Relaxed crystal structures

Ca8Sb4H2O (I4/mmm), relaxed in r2SCAN:
{"group": "I4/mmm", "cell": {"a": 4.64, "c": 33.675}, "sites": [["Ca", "4c", 0, 0.5, 0], ["Ca", "4d", 0, 0.5, 0.25], ["Ca", "4e", 0, 0, 0.0819], ["Ca", "4e", 0, 0, 0.339], ["Sb", "4e", 0, 0, 0.1785], ["Sb", "4e", 0, 0, 0.4325], ["O", "2a", 0, 0, 0], ["H", "4e", 0, 0, 0.2717]]}

Ba2PaSbO6 (R3), relaxed in r2SCAN:
{"group": "R3", "cell": {"a": 6.304, "c": 14.903}, "sites": [["Ba", "3a", 0, 0, 0.256], ["Ba", "3a", 0, 0, 0.7582], ["Pa", "3a", 0, 0, 0.0103], ["Sb", "3a", 0, 0, 0.5173], ["O", "9b", 0.2276, 0.2918, 0.0949], ["O", "9b", 0.7612, 0.6505, 0.9303]]}

MoSb2O6 (Fmm2), relaxed in r2SCAN:
{"group": "Fmm2", "cell": {"a": 5.56, "b": 15.771, "c": 5.952}, "sites": [["Mo", "4a", 0, 0, 0], ["Sb", "8c", 0, 0.1749, 0.3894], ["O", "8b", 0.25, 0.25, 0.258], ["O", "8c", 0, 0.1137, 0.0845], ["O", "8d", 0.2446, 0, 0.8166]]}

Sb2O2Te (Fmm2), relaxed in r2SCAN:
{"group": "Fmm2", "cell": {"a": 5.697, "b": 12.253, "c": 6.553}, "sites": [["Te", "4a", 0, 0, 0], ["Sb", "8c", 0, 0.1583, 0.3322], ["O", "8b", 0.25, 0.25, 0.2035]]}

VSbO4 (C2), relaxed in r2SCAN:
{"group": "C2", "cell": {"a": 11.565, "b": 4.902, "c": 5.41, "beta": 102.15}, "sites": [["V", "4c", 0.2623, 0.3, 0.7686], ["Sb", "2a", 0, 0.2909, 0], ["Sb", "2b", 0, 0.6879, 0.5], ["O", "4c", 0.1997, 0.0096, 0.44], ["O", "4c", 0.8017, 0.9638, 0.0442], ["O", "4c", 0.0989, 0.3992, 0.7108], ["O", "4c", 0.9019, 0.5804, 0.7868]]}
